Relaxed point defects in Hf4N4AsTe (P-1)

Each is one defect in a periodic cell, named by the atoms that it adds and removes. Nearby atoms may have rearranged, and its site needn't be the most stable one. Unless it was free, the lattice is the bulk crystal's, which may come from another functional.

One Hf vacancy (As8Hf31N32Te8, charge -2), loosely relaxed in r2SCAN:
79
Lattice="-9.0459 -2.0034 -6.1987 -1.8122 10.0506 6.1925 9.0482 6.0401 -6.2115" pbc="T T T"
N -1.819 4.009 -9.518
N 1.828 3.947 -9.435
N -3.637 2.015 -9.05
N 3.877 6.05 -8.8
N -0.194 6.055 -8.762
Hf 0.104 8.022 -8.457
Hf -3.607 4.033 -8.417
Hf 0.109 4.101 -8.405
Te -1.788 3.259 -6.217
As -5.448 4.768 -6.212
As 1.833 4.812 -6.163
As 1.853 7.335 -6.176
Te 5.562 8.563 -6.235
Te -1.789 8.811 -6.222
Te 1.751 11.338 -6.229
As -1.851 12.891 -6.234
Te -5.605 -0.021 -6.136
Hf -7.218 4.048 -3.954
Hf 3.604 4.036 -3.977
Hf -3.674 4.07 -4.019
Hf 0.032 4.084 -3.994
Hf 3.634 8.031 -3.984
Hf -3.642 8.072 -4.027
Hf 0.052 8.065 -3.986
Hf -3.588 12.098 -3.954
Hf 3.636 12.094 -4.009
Hf -3.691 0.003 -3.927
Hf 7.331 8.028 -3.857
Hf -0.004 12.107 -3.935
N -3.634 2.063 -3.437
N -0.006 2.052 -3.384
N -3.619 6.086 -3.379
N 3.657 10.05 -3.388
N 7.237 10.086 -3.361
N -7.222 2.138 -3.273
N 3.637 6.032 -3.339
N -7.252 6.086 -3.317
N 0.022 6.07 -3.324
N 0.032 10.04 -3.294
N -3.638 10.06 -3.325
N 1.821 4.034 -2.857
N -9.081 4.092 -2.918
N -5.392 4.093 -2.857
N -1.818 4.083 -2.942
N 1.849 8.05 -2.867
N -5.44 8.072 -2.923
N -1.799 8.052 -2.934
N -1.82 12.032 -2.892
N 1.866 12.05 -2.903
N 5.433 12.079 -2.895
N 5.439 8.038 -2.847
Hf -1.837 2.049 -2.354
Hf -5.504 1.965 -2.255
Hf 1.788 1.988 -2.271
Hf -9.091 6.072 -2.277
Hf -1.835 6.076 -2.266
Hf -1.835 10.037 -2.251
Hf 5.445 10.055 -2.264
Hf 5.415 14.107 -2.304
Hf -5.406 6.08 -2.238
Hf 1.852 6.061 -2.219
Hf -5.449 10.048 -2.228
Hf 1.865 10.077 -2.247
Hf 1.744 14.149 -2.237
As -0.094 1.223 0.027
Te 0 5.326 -0.018
As -3.636 6.782 -0.048
As -3.599 9.297 -0.05
As 3.627 9.314 -0.022
Te -0.018 10.827 -0.034
Te 3.684 13.343 -0.014
Hf -1.815 6.028 2.205
Hf 1.821 10.044 2.18
Hf -1.87 10.065 2.163
N -5.415 8.026 2.825
N -1.838 8.071 2.799
N 1.788 12.064 2.842
N -0.034 10.064 3.244
N -3.631 10.083 3.28

One Hf vacancy (As8Hf31N32Te8, charge -4), loosely relaxed in r2SCAN:
79
Lattice="-9.0459 -2.0034 -6.1987 -1.8122 10.0506 6.1925 9.0482 6.0401 -6.2115" pbc="T T T"
N -1.816 4.001 -9.594
N 1.829 3.934 -9.466
N -3.618 2.012 -9.134
N -0.215 6.045 -8.82
N 3.889 6.041 -8.752
Hf -3.6 4.017 -8.475
Hf 0.093 7.999 -8.455
Hf 0.106 4.099 -8.449
As -1.848 12.823 -6.26
Te -5.444 0.528 -6.163
Te -1.801 3.27 -6.232
As -5.433 4.745 -6.22
As 1.797 4.77 -6.174
As 1.811 7.306 -6.165
Te -1.791 8.809 -6.209
Te 1.779 11.324 -6.241
Hf -3.662 4.026 -4
Hf 3.588 3.996 -3.994
Hf 0.026 4.056 -3.985
Hf 0.056 8.044 -3.981
Hf 3.631 8.037 -4.002
Hf 7.341 8.02 -3.958
Hf -3.647 8.057 -4.01
Hf -3.564 12.082 -4.026
Hf -0.019 12.094 -3.978
Hf 3.641 12.086 -4.012
Hf -3.691 0.02 -3.908
Hf -7.224 4.038 -3.948
N -0.013 2.034 -3.355
N -3.631 2.051 -3.364
N 3.627 6.014 -3.372
N -3.613 6.062 -3.374
N 3.65 10.042 -3.353
N 7.232 10.072 -3.378
N -7.253 6.08 -3.299
N 0.02 6.05 -3.319
N 0.029 10.029 -3.304
N -3.622 10.051 -3.344
N -7.225 2.139 -3.237
N 1.809 4.013 -2.858
N -9.09 4.082 -2.905
N -5.4 4.084 -2.88
N -1.81 4.059 -2.915
N -1.798 8.036 -2.922
N 1.844 8.039 -2.857
N 5.443 8.021 -2.894
N -5.43 8.07 -2.876
N -1.823 12.029 -2.909
N 1.858 12.036 -2.931
N 5.435 12.066 -2.888
Hf -1.839 6.055 -2.251
Hf -1.842 10.028 -2.25
Hf 5.45 10.029 -2.268
Hf 1.745 14.13 -2.252
Hf 5.424 14.097 -2.275
Hf -5.495 1.965 -2.214
Hf -1.805 2.017 -2.247
Hf 1.752 1.979 -2.182
Hf 1.86 6.042 -2.224
Hf -9.107 6.061 -2.246
Hf -5.402 6.058 -2.229
Hf -5.437 10.085 -2.211
Hf 1.854 10.077 -2.241
As -0.136 1.282 -0.073
Te -3.65 2.871 -0.008
Te 0.022 5.314 -0.023
As -3.603 6.781 -0.048
As -3.523 9.318 -0.05
As 3.625 9.297 -0.006
Te 0.033 10.865 -0.019
Te 3.618 13.251 -0.025
Hf -1.82 6.017 2.203
Hf -1.874 10.057 2.177
Hf 1.82 10.054 2.227
N -5.419 8.021 2.811
N -1.842 8.065 2.81
N 1.791 12.055 2.897
N -3.629 10.069 3.299
N -0.03 10.061 3.293

One Hf vacancy (As8Hf31N32Te8, charge -3, atomic moments summing to 0.6 μB), loosely relaxed in r2SCAN:
79
Lattice="-9.0459 -2.0034 -6.1987 -1.8122 10.0506 6.1925 9.0482 6.0401 -6.2115" pbc="T T T"
N -1.824 4.004 -9.559
N 1.829 3.942 -9.447
N -3.634 2.011 -9.072
N 3.895 6.048 -8.763
N -0.206 6.05 -8.797
Hf 0.1 8.012 -8.451
Hf -3.606 4.029 -8.447
Hf 0.105 4.101 -8.425
Te -5.553 0.133 -6.16
Te -1.792 3.264 -6.224
As -5.443 4.756 -6.219
As 1.81 4.787 -6.171
As 1.838 7.32 -6.175
Te -1.803 8.819 -6.211
Te 1.784 11.302 -6.236
As -1.839 12.848 -6.239
Hf -7.218 4.043 -3.956
Hf 3.599 4.016 -3.983
Hf -3.67 4.056 -4.016
Hf 0.032 4.073 -3.992
Hf 3.631 8.04 -4
Hf -3.645 8.068 -4.019
Hf 0.053 8.06 -3.987
Hf -3.581 12.086 -3.981
Hf -0.01 12.1 -3.96
Hf 3.64 12.094 -4.013
Hf -3.685 0.008 -3.911
Hf 7.327 8.028 -3.905
N -0.014 2.047 -3.367
N -3.632 2.06 -3.409
N 3.633 6.027 -3.365
N -3.614 6.078 -3.377
N 3.652 10.05 -3.372
N 7.233 10.081 -3.365
N -7.22 2.138 -3.253
N -7.249 6.083 -3.308
N 0.022 6.064 -3.324
N 0.031 10.037 -3.295
N -3.632 10.054 -3.327
N 1.819 4.025 -2.856
N -9.083 4.086 -2.919
N -5.394 4.091 -2.871
N -1.814 4.077 -2.938
N -1.798 8.047 -2.927
N 1.847 8.05 -2.866
N 5.436 8.034 -2.873
N -5.436 8.07 -2.903
N -1.82 12.032 -2.902
N 1.862 12.048 -2.919
N 5.434 12.073 -2.893
Hf -1.833 2.048 -2.308
Hf -9.094 6.063 -2.263
Hf -1.837 6.07 -2.258
Hf 5.445 10.046 -2.263
Hf 5.42 14.1 -2.285
Hf -5.498 1.967 -2.228
Hf 1.777 1.983 -2.242
Hf -5.403 6.069 -2.232
Hf 1.857 6.056 -2.228
Hf -1.839 10.035 -2.245
Hf -5.445 10.056 -2.211
Hf 1.86 10.082 -2.244
Hf 1.743 14.14 -2.236
As -0.13 1.223 -0.014
Te -3.569 2.763 -0.024
Te 0.018 5.307 -0.026
As -3.625 6.79 -0.048
As -3.554 9.321 -0.05
As 3.623 9.305 -0.016
Te 0.021 10.862 -0.029
Te 3.652 13.292 -0.012
Hf -1.818 6.022 2.201
Hf 1.822 10.046 2.197
Hf -1.875 10.062 2.175
N -5.413 8.024 2.827
N -1.84 8.067 2.807
N 1.79 12.057 2.865
N -3.629 10.081 3.307
N -0.032 10.06 3.263

One As vacancy (As7Hf32N32Te8, charge +1), relaxed in r2SCAN:
79
Lattice="-9.0459 -2.0034 -6.1987 -1.8122 10.0506 6.1925 9.0482 6.0401 -6.2115" pbc="T T T"
N 1.818 4.051 -9.566
N -1.802 4.048 -9.495
N -3.653 2.071 -9.173
N 0.013 6.059 -9.04
N 3.595 6.052 -9.019
Hf 0.036 4.038 -8.419
Hf -3.651 4.054 -8.426
Hf 0.012 8.102 -8.439
Te -5.225 0.566 -6.198
Te -1.806 3.123 -6.204
As -5.442 4.809 -6.205
As 1.762 4.766 -6.211
As 1.774 7.309 -6.207
Te 5.481 8.493 -6.2
Te -1.851 8.844 -6.216
Te 1.804 11.197 -6.23
As -1.852 12.864 -6.232
Hf 0.007 12.107 -4.059
Hf 3.689 12.127 -4.064
Hf -7.296 0.008 -3.969
Hf -3.656 4.042 -3.977
Hf -7.209 4.069 -3.994
Hf 0.025 4.082 -3.974
Hf 3.559 4.083 -4.048
Hf 0.045 8.011 -4.017
Hf 3.598 8.046 -4.007
Hf 7.258 8.05 -3.957
Hf -3.64 8.074 -3.973
Hf -3.591 12.122 -4.002
Hf -3.709 0.035 -3.857
N -3.628 6.062 -3.354
N 3.605 6.061 -3.351
N 0.025 10.067 -3.404
N 3.628 10.087 -3.384
N -7.237 2.041 -3.341
N -3.652 2.038 -3.269
N 0.04 2.053 -3.305
N -7.243 6.053 -3.295
N 0.002 6.057 -3.303
N -3.625 10.093 -3.263
N 7.232 10.066 -3.332
N 3.597 14.107 -3.33
N -9.053 4.045 -2.932
N -1.823 4.052 -2.903
N 1.829 4.054 -2.862
N -1.797 8.05 -2.919
N -5.451 8.073 -2.865
N 1.81 8.075 -2.876
N 5.425 8.053 -2.866
N -1.774 12.09 -2.939
N 1.804 12.092 -2.937
N 5.431 12.094 -2.918
N -5.428 4.051 -2.849
Hf -5.522 10.127 -2.366
Hf -1.719 10.065 -2.362
Hf 1.877 10.086 -2.275
Hf 5.41 10.069 -2.252
Hf 5.456 14.115 -2.264
Hf -5.489 2.04 -2.18
Hf -1.79 2.046 -2.243
Hf 1.789 2.038 -2.201
Hf -9.053 6.002 -2.2
Hf -5.362 6.067 -2.161
Hf -1.869 6.066 -2.194
Hf 1.829 6.071 -2.197
Hf 1.785 14.059 -2.224
As 0.049 1.322 0.009
Te 0.028 5.142 -0.01
As -3.61 6.652 -0.021
As 3.591 9.366 -0.013
Te -0.185 10.438 -0.023
Te 3.638 13.24 -0.037
Hf -1.863 6.044 2.15
Hf 1.85 9.998 2.217
Hf -1.721 10.068 2.325
N 1.77 12.078 2.786
N -1.794 8.046 2.853
N -3.613 10.081 3.245
N 0.019 10.062 3.39

One As vacancy (As7Hf32N32Te8, charge -1), loosely relaxed in r2SCAN:
79
Lattice="-9.0459 -2.0034 -6.1987 -1.8122 10.0506 6.1925 9.0482 6.0401 -6.2115" pbc="T T T"
N 1.82 4.044 -9.596
N -1.796 4.051 -9.507
N -3.63 2.067 -9.127
N 0.025 6.066 -9.077
Hf -3.643 4.063 -8.425
Hf 0.052 4.062 -8.431
Hf 0.016 8.092 -8.447
As -1.868 12.812 -6.251
Te -5.358 0.789 -6.221
Te -1.79 3.501 -6.192
As -5.454 4.798 -6.192
As 1.819 4.78 -6.218
As 1.753 7.327 -6.202
Te 5.452 8.126 -6.218
Te -1.838 8.796 -6.19
Te 1.726 11.245 -6.229
Hf 3.692 12.097 -4.075
Hf -7.262 0.02 -4.018
Hf -3.62 0.04 -4.019
Hf -3.651 4.044 -3.963
Hf -7.207 4.078 -3.978
Hf 0.021 4.096 -3.965
Hf 3.586 4.054 -4.01
Hf 3.576 8.04 -3.991
Hf 7.268 8.04 -3.974
Hf -3.593 12.113 -3.99
Hf -0.016 12.077 -4.029
Hf 0.006 8.036 -3.949
Hf -3.643 8.075 -3.928
N 3.622 10.073 -3.375
N -7.238 2.038 -3.343
N -3.63 2.026 -3.329
N 0.025 2.052 -3.347
N -7.236 6.057 -3.298
N -3.632 6.06 -3.333
N -0.008 6.063 -3.273
N 3.603 6.051 -3.339
N -3.625 10.097 -3.273
N -0.01 10.066 -3.325
N 7.225 10.05 -3.333
N 1.809 12.094 -2.953
N -5.422 0.006 -2.909
N -9.064 4.043 -2.928
N -1.822 4.04 -2.874
N 1.824 4.047 -2.868
N 5.423 8.05 -2.878
N -1.795 12.093 -2.897
N 5.428 12.089 -2.901
N -5.425 4.03 -2.836
N -5.433 8.076 -2.794
N -1.82 8.058 -2.823
N 1.804 8.072 -2.844
Hf -1.778 2.017 -2.267
Hf -9.085 6.031 -2.253
Hf 1.843 10.106 -2.252
Hf 1.807 14.093 -2.288
Hf 5.455 14.124 -2.303
Hf -5.464 1.995 -2.227
Hf 1.794 2.023 -2.22
Hf -1.883 6.045 -2.159
Hf 1.829 6.063 -2.19
Hf -5.439 10.13 -2.228
Hf -1.806 10.085 -2.224
Hf 5.399 10.05 -2.247
Hf -5.367 6.049 -2.143
As 0.071 1.284 -0.021
Te 0.058 5.185 0.004
As -3.624 6.275 -0.006
As 3.611 9.347 0.011
Te -0.021 10.724 -0.014
Te 3.624 13.251 -0.041
Hf -1.877 6.018 2.145
Hf -1.783 10.084 2.184
Hf 1.856 10.044 2.252
N -5.431 8.069 2.8
N -1.813 8.052 2.773
N 1.812 12.077 2.858
N -3.608 10.076 3.216
N -0.008 10.061 3.322

One N vacancy (As8Hf32N31Te8, charge +3), loosely relaxed in r2SCAN:
79
Lattice="-9.0459 -2.0034 -6.1987 -1.8122 10.0506 6.1925 9.0482 6.0401 -6.2115" pbc="T T T"
N 1.826 4.042 -9.561
N -1.79 4.034 -9.535
N -3.56 2.004 -9.082
N 0.001 6.057 -9.055
Hf -3.609 4.034 -8.437
Hf 0.036 4.054 -8.421
Hf -0.009 8.073 -8.414
As -5.546 4.788 -6.26
As 1.899 4.819 -6.263
Te -5.417 0.897 -6.175
Te -1.81 3.341 -6.15
As 1.834 7.345 -6.195
Te -1.817 8.805 -6.188
Te 1.799 11.275 -6.239
As -1.808 12.771 -6.218
Hf -3.929 4.017 -4.205
Hf 0.306 4.076 -4.219
Hf -7.267 0.02 -3.976
Hf -3.604 0.039 -3.97
Hf 3.706 3.977 -3.994
Hf -7.324 4.053 -4.012
Hf -3.636 8.025 -3.995
Hf 0.028 8.015 -3.986
Hf 3.591 8.022 -3.995
Hf 7.265 8.044 -3.993
Hf -3.562 12.082 -4.012
Hf -0.019 12.064 -4.001
Hf 3.623 12.077 -4.013
N -3.585 10.024 -3.352
N -7.269 2.042 -3.303
N -3.506 2.16 -3.274
N -3.481 5.832 -3.313
N -0.124 5.881 -3.348
N 3.639 6.006 -3.346
N -7.275 6.066 -3.309
N -0.003 10.015 -3.313
N 3.587 10.04 -3.329
N 7.223 10.047 -3.313
N -0.14 2.199 -3.25
N -5.517 4.027 -2.957
N 1.884 3.996 -2.955
N -5.395 0.058 -2.873
N -9.112 4.059 -2.919
N -5.371 7.992 -2.869
N 1.777 7.985 -2.858
N 5.427 8.028 -2.905
N 5.411 12.048 -2.904
N -1.793 12.066 -2.876
N 1.808 12.076 -2.91
N -1.802 8.037 -2.817
Hf 1.809 14.096 -2.267
Hf -5.479 2.033 -2.196
Hf 1.775 2.025 -2.179
Hf -5.437 6.001 -2.2
Hf 1.858 5.994 -2.226
Hf -9.117 6.065 -2.248
Hf -5.364 10.048 -2.197
Hf 5.395 10.021 -2.227
Hf -1.821 10.08 -2.193
Hf 1.824 10.062 -2.223
Hf 5.442 14.043 -2.233
Hf -1.78 1.842 -2.089
Hf -1.852 6.213 -2.128
Te -0.063 5.072 -0.071
As 0.042 1.214 0.033
Te -3.608 2.934 -0.015
As -3.649 6.829 -0.01
As 3.61 9.321 0.016
As -3.611 9.356 0.018
Te -0.006 10.967 0.027
Te 3.63 13.229 -0.033
Hf -1.873 6.01 2.179
Hf -1.851 10.078 2.199
Hf 1.83 10.059 2.234
N -5.422 8.075 2.837
N -1.854 8.068 2.794
N 1.846 12.031 2.964
N -0.062 10.102 3.296
N -3.631 10.052 3.409

One N vacancy (As8Hf32N31Te8, charge -1), loosely relaxed in r2SCAN:
79
Lattice="-9.0459 -2.0034 -6.1987 -1.8122 10.0506 6.1925 9.0482 6.0401 -6.2115" pbc="T T T"
N 1.825 4.031 -9.589
N -1.788 4.037 -9.507
N -3.576 2.04 -9.082
N 0.02 6.058 -9.092
Hf -3.63 4.047 -8.415
Hf 0.058 4.068 -8.418
Hf -0.006 8.071 -8.43
Te -5.462 0.917 -6.216
Te -1.836 4.511 -6.188
As -5.534 4.773 -6.185
As 1.911 4.759 -6.229
As 1.736 7.296 -6.187
Te 5.419 8.023 -6.217
Te -1.829 8.914 -6.164
Te 1.732 11.245 -6.245
As -1.842 12.792 -6.247
Hf -3.536 0.052 -4.062
Hf -3.758 4.03 -4.051
Hf 0.131 4.091 -4.072
Hf 3.687 12.048 -4.071
Hf -7.265 0.006 -4.02
Hf 3.652 3.995 -3.981
Hf -7.249 4.051 -3.985
Hf 3.559 7.993 -3.971
Hf 7.266 8.017 -3.989
Hf -0.025 12.035 -3.987
Hf -3.569 12.101 -3.987
Hf -3.642 8.019 -3.928
Hf -0.023 8.006 -3.899
N -0.052 2.116 -3.366
N 3.614 10.028 -3.362
N -7.26 2.024 -3.311
N -3.564 2.084 -3.347
N -7.254 6.046 -3.299
N -3.595 5.969 -3.305
N 3.608 6.004 -3.309
N -0.015 10.03 -3.265
N 7.208 10.018 -3.315
N -3.6 10.055 -3.335
N -0.051 5.979 -3.246
N -5.403 0.011 -2.959
N -9.098 4.033 -2.953
N 1.821 12.074 -2.955
N -5.463 4.002 -2.877
N 1.844 4.008 -2.927
N 5.411 8.021 -2.901
N 5.419 12.047 -2.882
N -5.388 8.032 -2.765
N 1.781 8.015 -2.81
N -1.806 12.085 -2.839
N -1.837 8.01 -2.745
Hf -9.123 6.041 -2.292
Hf 1.838 14.096 -2.331
Hf 5.451 14.083 -2.299
Hf -5.462 1.969 -2.249
Hf -1.771 1.987 -2.236
Hf 1.779 1.996 -2.232
Hf 1.823 5.997 -2.183
Hf 5.39 10.007 -2.224
Hf -5.339 10.093 -2.154
Hf 1.827 10.075 -2.235
Hf -5.377 5.999 -2.138
Hf -1.904 6.039 -2.121
Hf -1.881 10.073 -2.139
Te 3.637 13.281 -0.052
As 0.057 1.235 -0.02
Te -0.014 4.988 -0.033
As -3.638 6.089 -0.01
As 3.658 9.308 0.032
As -3.61 10.096 0
Te 0.103 10.888 0.021
Hf -1.904 5.975 2.14
Hf -1.878 10.093 2.122
Hf 1.858 10.05 2.276
N -1.857 8.049 2.724
N -5.392 8.062 2.756
N 1.844 12.051 2.943
N -3.611 10.092 3.339
N -0.033 10.067 3.28

One N vacancy (As8Hf32N31Te8, charge -3), loosely relaxed in r2SCAN:
79
Lattice="-9.0459 -2.0034 -6.1987 -1.8122 10.0506 6.1925 9.0482 6.0401 -6.2115" pbc="T T T"
N 1.806 4.035 -9.679
N -1.753 4.04 -9.6
N -3.565 2.04 -9.137
N 0.018 6.062 -9.115
Hf -3.579 4.047 -8.475
Hf 0.053 4.066 -8.481
Hf 0.004 8.071 -8.473
Te -5.363 0.918 -6.21
Te -1.758 3.781 -6.211
As -5.399 4.722 -6.2
As 1.877 4.837 -6.243
Te 5.381 7.331 -6.231
As 1.732 7.379 -6.217
Te -1.843 8.299 -6.19
Te 1.741 11.221 -6.204
As -1.852 12.24 -6.233
Hf -7.298 0.062 -4.089
Hf 0.139 4.096 -4.051
Hf 7.312 8.05 -4.088
Hf -3.527 12.072 -4.069
Hf -3.509 0.037 -4.024
Hf -3.745 4.031 -4.029
Hf 3.655 3.981 -3.978
Hf 3.582 7.985 -4.014
Hf -0.079 12.025 -4.042
Hf 3.684 12.044 -4.049
Hf -7.266 4.125 -3.933
Hf -3.669 7.998 -3.93
Hf -0.022 7.997 -3.918
N -7.261 2.056 -3.37
N -0.051 2.113 -3.357
N -3.591 10.038 -3.365
N 3.606 10.023 -3.371
N 7.224 10.042 -3.394
N -3.555 2.085 -3.297
N -3.6 5.965 -3.306
N 3.622 6.01 -3.31
N -0.034 10.005 -3.284
N -0.051 5.974 -3.236
N -7.252 6.066 -3.183
N -5.423 0.015 -3.004
N 5.438 8.023 -2.962
N 1.8 12.063 -2.976
N -9.099 4.04 -2.882
N 1.841 4.039 -2.886
N 1.801 8.023 -2.875
N 5.418 12.039 -2.86
N -1.813 12.068 -2.855
N -5.447 4.004 -2.85
N -1.858 8.003 -2.783
N -5.4 8.034 -2.742
Hf 1.807 14.092 -2.369
Hf -5.449 1.952 -2.26
Hf 5.398 9.984 -2.273
Hf -1.749 2.004 -2.171
Hf 1.722 2.053 -2.165
Hf -9.182 6.049 -2.175
Hf 1.852 6.05 -2.18
Hf -5.334 10.098 -2.173
Hf -1.885 10.053 -2.153
Hf 1.809 10.079 -2.245
Hf 5.476 14.067 -2.206
Hf -5.373 5.984 -2.107
Hf -1.886 6.054 -2.126
Te 3.54 13.118 -0.061
As -0.017 2.263 -0.04
As -3.609 5.805 0.004
Te 0.037 6.767 0.031
As 3.556 9.274 0.032
As -3.581 9.898 0.019
Te 0.064 11.032 0.042
Hf -1.899 6.013 2.17
Hf -1.875 10.092 2.176
Hf 1.812 10.055 2.338
N -5.402 8.058 2.789
N -1.867 8.06 2.812
N 1.829 12.061 2.98
N -3.593 10.087 3.396
N -0.055 10.079 3.375

One N vacancy (As8Hf32N31Te8, charge +2, atomic moments summing to 0.5 μB), loosely relaxed in r2SCAN:
79
Lattice="-9.0459 -2.0034 -6.1987 -1.8122 10.0506 6.1925 9.0482 6.0401 -6.2115" pbc="T T T"
N 1.816 4.036 -9.562
N -1.795 4.036 -9.542
N -3.581 2.014 -9.096
N 0 6.056 -9.057
Hf -3.615 4.036 -8.44
Hf 0.03 4.049 -8.425
Hf 0 8.074 -8.419
Te -5.434 0.852 -6.188
Te -1.788 3.317 -6.178
As -5.499 4.777 -6.23
As 1.836 4.792 -6.233
As 1.833 7.328 -6.195
Te -1.816 8.802 -6.188
Te 1.81 11.283 -6.238
As -1.813 12.782 -6.22
Hf -3.825 4.023 -4.121
Hf 0.208 4.077 -4.132
Hf -7.27 0.012 -3.979
Hf -3.604 0.036 -3.963
Hf 3.667 3.989 -3.999
Hf -7.285 4.051 -4.012
Hf -3.647 8.027 -3.991
Hf 0.029 8.017 -3.971
Hf 3.592 8.03 -3.995
Hf 7.265 8.046 -3.996
Hf -3.572 12.083 -4.01
Hf -0.025 12.059 -3.998
Hf 3.632 12.086 -4.008
N 3.632 6.013 -3.352
N -7.26 2.037 -3.312
N -3.558 2.099 -3.286
N -0.086 2.131 -3.284
N -3.548 5.921 -3.331
N -0.064 5.949 -3.336
N -7.266 6.06 -3.32
N -3.597 10.035 -3.344
N -0.003 10.024 -3.304
N 7.228 10.049 -3.312
N 3.6 10.051 -3.334
N -5.414 0.034 -2.869
N -5.488 4.028 -2.936
N 1.858 4.004 -2.935
N -9.092 4.053 -2.925
N -5.396 8.018 -2.86
N 5.429 8.032 -2.905
N -1.802 12.062 -2.874
N 1.807 12.079 -2.914
N 5.419 12.055 -2.895
N -1.807 8.018 -2.827
N 1.798 8.01 -2.846
Hf 1.799 14.094 -2.258
Hf -5.472 2.02 -2.205
Hf 1.779 2.011 -2.194
Hf -5.434 6.021 -2.208
Hf 1.857 6.009 -2.219
Hf -9.107 6.056 -2.247
Hf -1.856 6.137 -2.179
Hf 5.398 10.026 -2.226
Hf -5.379 10.06 -2.205
Hf -1.829 10.059 -2.201
Hf 1.829 10.066 -2.222
Hf 5.445 14.063 -2.232
Hf -1.775 1.92 -2.147
Te -0.042 5.094 -0.063
As 0.03 1.229 0.016
Te -3.608 2.927 -0.024
As -3.642 6.813 -0.014
As 3.619 9.318 0.007
As -3.615 9.35 0.015
Te 0.007 10.927 0.016
Te 3.619 13.252 -0.026
Hf -1.864 6.012 2.185
Hf -1.849 10.073 2.201
Hf 1.829 10.057 2.227
N -1.846 8.061 2.806
N -5.425 8.07 2.854
N 1.832 12.04 2.937
N -0.043 10.082 3.301
N -3.626 10.073 3.401

One N vacancy (As8Hf32N31Te8, charge -2, atomic moments summing to 0.5 μB), loosely relaxed in r2SCAN:
79
Lattice="-9.0459 -2.0034 -6.1987 -1.8122 10.0506 6.1925 9.0482 6.0401 -6.2115" pbc="T T T"
N 1.812 4.042 -9.679
N -1.751 4.04 -9.591
N -3.548 2.029 -9.12
N 0.016 6.064 -9.115
Hf -3.571 4.044 -8.466
Hf 0.057 4.07 -8.479
Hf -0.004 8.069 -8.46
As 1.913 4.834 -6.257
Te -5.368 0.958 -6.212
Te -1.783 3.801 -6.185
As -5.418 4.741 -6.22
Te 5.368 7.278 -6.231
As 1.743 7.371 -6.212
Te -1.856 8.325 -6.183
Te 1.762 11.207 -6.209
As -1.856 12.255 -6.228
Hf -7.299 0.072 -4.086
Hf -3.843 4.038 -4.095
Hf 0.237 4.091 -4.128
Hf 7.307 8.05 -4.084
Hf -3.521 12.073 -4.064
Hf -3.517 0.039 -4.034
Hf 3.693 3.971 -3.97
Hf 3.59 7.975 -4.01
Hf -0.073 12.031 -4.043
Hf 3.678 12.038 -4.049
Hf -7.303 4.126 -3.932
Hf -3.672 7.994 -3.936
Hf -0.016 7.991 -3.925
N -7.266 2.06 -3.353
N -0.079 2.144 -3.357
N -3.584 10.029 -3.368
N 3.601 10.014 -3.366
N 7.22 10.04 -3.388
N -3.528 2.124 -3.295
N -3.567 5.925 -3.31
N 3.627 6.002 -3.297
N -0.033 9.996 -3.293
N -0.085 5.921 -3.248
N -7.264 6.068 -3.171
N -5.411 0.034 -3.007
N 5.438 8.021 -2.95
N 1.8 12.062 -2.967
N -9.113 4.044 -2.869
N -5.474 4.007 -2.865
N 1.864 4.031 -2.904
N 1.793 7.998 -2.879
N 5.414 12.038 -2.861
N -1.805 12.068 -2.853
N -1.855 8.006 -2.771
N -5.387 8.015 -2.748
Hf 1.814 14.097 -2.373
Hf 5.397 9.982 -2.266
Hf 1.807 10.073 -2.251
Hf -1.759 1.941 -2.152
Hf -5.45 1.958 -2.248
Hf 1.719 2.056 -2.164
Hf 1.852 6.033 -2.174
Hf -9.191 6.057 -2.168
Hf -5.326 10.085 -2.166
Hf -1.879 10.064 -2.151
Hf 5.473 14.055 -2.204
Hf -5.381 5.976 -2.102
Hf -1.88 6.111 -2.104
Te 3.539 13.108 -0.055
As -0.011 2.271 -0.043
As -3.611 5.8 -0.001
Te 0.028 6.823 0.026
As 3.56 9.288 0.032
As -3.584 9.9 0.018
Te 0.075 11.053 0.045
Hf -1.901 6.011 2.17
Hf -1.87 10.09 2.166
Hf 1.811 10.051 2.338
N -5.402 8.063 2.776
N -1.872 8.064 2.809
N 1.841 12.051 2.993
N -3.597 10.077 3.399
N -0.068 10.091 3.37
